Relaxed surfaces of SrCu2SnSe4 (Ama2)

Miller indices refer to the conventional cell with roughly a = 11.0 Å, b = 10.8 Å, c = 6.7 Å. A slab's termination, or an adsorbate's site, needn't be the most stable one. Unless it was free, the lattice is the bulk crystal's, which may come from another functional.

A (011) slab (8 Cu, 16 Se, 4 Sn and 4 Sr atoms), relaxed in r2SCAN with the first 14 atoms held:
32
Lattice="6.3979 0 0 0 10.9682 0 0 0 25.7427" pbc="T T F"
Se 2.009 0.749 11.31
Se 2.009 4.735 11.31
Sn 3.598 2.742 11.614
Cu 2.896 6.928 12.009
Cu 2.896 9.524 12.009
Se 0.801 8.226 12.313
Se 5.399 2.742 13.429
Se 3.963 6.233 14.064
Se 3.963 10.219 14.064
Sr 0.707 0 14.172
Sr 0.707 5.484 14.172
Cu 4.194 1.444 15.169
Se 2.101 2.742 15.157
Cu 4.194 4.04 15.169
Se 1.995 2.742 7.693
Se 0.373 6.213 8.296
Se 0.373 10.239 8.296
Sr 3.561 0.137 8.639
Sr 3.561 5.347 8.639
Cu 0.76 1.453 9.307
Cu 0.76 4.031 9.307
Se 5.084 2.742 9.496
Sn 6.381 8.226 9.842
Se 3.793 8.226 10.076
Sn 3.536 8.226 15.649
Se 0.955 8.226 15.761
Se 5.666 0.879 16.952
Se 5.666 4.605 16.952
Cu 5.949 6.886 17.198
Cu 5.949 9.566 17.198
Sn 1.081 2.742 17.664
Se 4.25 8.226 18.1

A (100) slab (8 Cu, 16 Se, 4 Sn and 4 Sr atoms), relaxed in r2SCAN with the first 10 atoms held:
32
Lattice="6.7402 0 0 0 10.8767 0 0 0 26.3682" pbc="T T F"
Cu 6.062 3 11.74
Cu 2.692 8.438 11.74
Se 1.631 2.824 12.435
Se 5.001 8.263 12.435
Sr 0.008 0 13.184
Sr 3.378 5.438 13.184
Se 5.001 2.614 13.933
Se 1.631 8.052 13.933
Cu 2.692 2.439 14.628
Cu 6.062 7.877 14.628
Se 1.679 2.642 8.166
Se 5.153 8.271 8.231
Sr 6.48 0.144 8.304
Cu 0.077 3.677 9.42
Cu 3.127 8.39 9.352
Se 1.866 6.566 10.311
Sn 6.093 7.131 10.348
Sn 2.606 1.684 10.359
Se 5.025 4.776 10.368
Se 1.66 10.152 10.384
Se 5.062 1.091 10.677
Se 1.692 4.347 15.691
Se 1.655 0.662 16
Sn 5.976 3.754 16.01
Se 5.03 6.163 15.984
Sn 2.723 9.184 16.02
Se 5.236 9.749 16.057
Cu 3.447 1.762 16.948
Cu 6.497 7.925 17.017
Sr 3.11 5.294 18.064
Se 1.783 8.044 18.137
Se 5.049 2.796 18.202

A (011) slab (16 Cu, 32 Se, 8 Sn and 8 Sr atoms), relaxed in r2SCAN with the first 24 atoms held:
64
Lattice="10.9682 0 0 0 12.7958 0 0 0 26.8586" pbc="T T F"
Sn 2.742 2.8 11.614
Sn 2.742 9.198 11.614
Cu 6.928 3.502 12.009
Cu 9.524 3.502 12.009
Cu 6.928 9.9 12.009
Cu 9.524 9.9 12.009
Se 8.226 5.596 12.313
Se 8.226 11.994 12.313
Se 2.742 0.999 13.429
Se 2.742 7.397 13.429
Se 6.233 2.435 14.064
Se 10.219 2.435 14.064
Se 6.233 8.833 14.064
Se 10.219 8.833 14.064
Sr 0 5.691 14.172
Sr 5.484 5.691 14.172
Sr 0 12.089 14.172
Sr 5.484 12.089 14.172
Cu 1.444 2.204 15.169
Cu 4.04 2.204 15.169
Se 2.742 4.297 15.157
Cu 1.444 8.602 15.169
Cu 4.04 8.602 15.169
Se 2.742 10.695 15.157
Se 2.742 10.912 7.599
Se 6.222 6.006 8.228
Se 10.23 6.006 8.228
Se 6.197 12.517 8.28
Se 10.255 12.517 8.28
Sr 0.217 9.388 8.586
Sr 5.267 9.388 8.586
Sr 5.547 2.816 8.83
Sr 10.905 2.816 8.83
Se 2.742 1.556 9.329
Cu 1.482 12.169 9.269
Cu 4.002 12.169 9.269
Se 2.742 7.659 9.446
Cu 1.06 6.063 9.739
Cu 4.424 6.063 9.739
Sn 8.226 6.425 9.834
Sn 8.226 12.754 9.839
Se 8.226 9.003 10.033
Se 8.226 2.559 10.161
Se 0.768 10.798 11.27
Se 4.716 10.798 11.27
Se 0.736 4.383 11.352
Se 4.748 4.383 11.352
Sn 8.226 2.884 15.641
Se 8.226 5.468 15.72
Sn 8.226 9.247 15.651
Se 8.226 11.832 15.736
Se 0.891 7.123 16.938
Se 4.593 7.123 16.938
Se 0.848 0.831 17.03
Se 4.636 0.831 17.03
Cu 6.913 0.413 17.203
Cu 9.539 0.413 17.203
Cu 6.867 6.856 17.187
Cu 9.585 6.856 17.187
Sn 2.742 11.89 17.498
Sn 2.742 5.313 17.686
Se 8.226 2.166 18.071
Se 8.226 8.531 18.096
Se 2.742 10.427 19.382

A (031) slab (16 Cu, 32 Se, 8 Sn and 8 Sr atoms), relaxed in r2SCAN with the first 26 atoms held:
64
Lattice="10.9682 0 0 0 11.4801 0 0 0 28.2325" pbc="T T F"
Sn 2.742 3.525 12.145
Sn 8.226 7.521 12.46
Sr 0 10.69 12.611
Sr 5.484 10.69 12.611
Se 0.749 5.054 12.675
Se 4.735 5.054 12.675
Se 2.742 1.059 12.819
Cu 6.928 3.937 12.838
Cu 9.524 3.937 12.838
Se 2.742 8.99 12.769
Se 8.226 9.621 13.942
Se 6.233 1.986 14.086
Se 10.219 1.986 14.086
Se 8.226 5.6 14.147
Cu 1.444 1.235 14.928
Cu 4.04 1.235 14.928
Sn 2.742 9.07 15.338
Sn 8.226 1.585 15.653
Sr 0 4.754 15.804
Sr 5.484 4.754 15.804
Se 0.749 10.598 15.868
Se 4.735 10.598 15.868
Se 2.742 3.055 15.962
Se 2.742 6.603 16.012
Cu 6.928 9.481 16.031
Cu 9.524 9.481 16.031
Se 6.137 2.762 7.669
Se 10.315 2.762 7.669
Sn 2.742 9.512 8.251
Cu 0.928 1.653 8.992
Cu 4.556 1.653 8.992
Sn 8.226 2.265 9
Se 2.742 3.175 9.547
Se 2.742 7.042 9.537
Sr 0.162 5.065 9.602
Sr 5.322 5.065 9.602
Se 0.889 10.906 9.619
Se 4.595 10.906 9.619
Cu 6.776 9.98 9.866
Cu 9.677 9.98 9.866
Se 8.226 0.168 10.568
Se 8.226 4.179 10.744
Se 6.248 7.889 10.842
Se 10.205 7.889 10.842
Cu 1.467 7.207 11.667
Cu 4.017 7.207 11.667
Se 8.226 3.761 17.046
Se 6.252 7.533 17.312
Se 10.201 7.533 17.312
Se 8.226 11.178 17.378
Cu 1.464 6.815 18.195
Cu 4.02 6.815 18.195
Sn 2.742 2.976 18.556
Sr 0.262 10.138 18.912
Sr 5.222 10.138 18.912
Cu 6.944 4.281 18.999
Cu 9.508 4.281 18.999
Sn 8.226 7.432 18.991
Se 0.83 4.639 19.077
Se 4.655 4.639 19.077
Se 2.742 8.434 19.422
Se 2.742 0.654 19.469
Se 8.226 9.593 20.241
Se 8.226 5.441 20.593

A (010) slab (8 Cu, 16 Se, 4 Sn and 4 Sr atoms), relaxed in r2SCAN with the first 13 atoms held:
32
Lattice="6.7402 0 0 0 10.9682 0 0 0 25.8835" pbc="T T F"
Se 5.001 6.233 10.98
Se 5.001 10.219 10.98
Se 1.631 0.749 11.19
Se 1.631 4.735 11.19
Cu 6.062 1.444 11.366
Cu 6.062 4.04 11.366
Sn 6.097 8.226 12.17
Se 1.848 8.226 12.745
Se 4.949 2.742 13.138
Sr 3.378 0 13.804
Sr 3.378 5.484 13.804
Se 4.949 8.226 14.47
Se 1.848 2.742 14.864
Se 1.473 2.742 7.65
Sr 0.244 5.532 8.67
Se 1.703 8.226 8.73
Sr 0.244 10.92 8.67
Se 5.193 2.742 9.378
Sn 2.669 2.742 9.881
Cu 2.6 6.968 10.669
Cu 2.6 9.484 10.669
Sn 6.06 2.742 15.463
Cu 6.009 6.912 16.408
Cu 6.009 9.54 16.408
Cu 2.833 1.342 16.477
Cu 2.833 4.142 16.477
Se 1.576 6.209 16.466
Se 1.576 10.244 16.466
Se 5.073 0.771 16.727
Se 5.073 4.713 16.727
Sn 2.989 8.226 16.972
Se 5.115 8.226 18.249
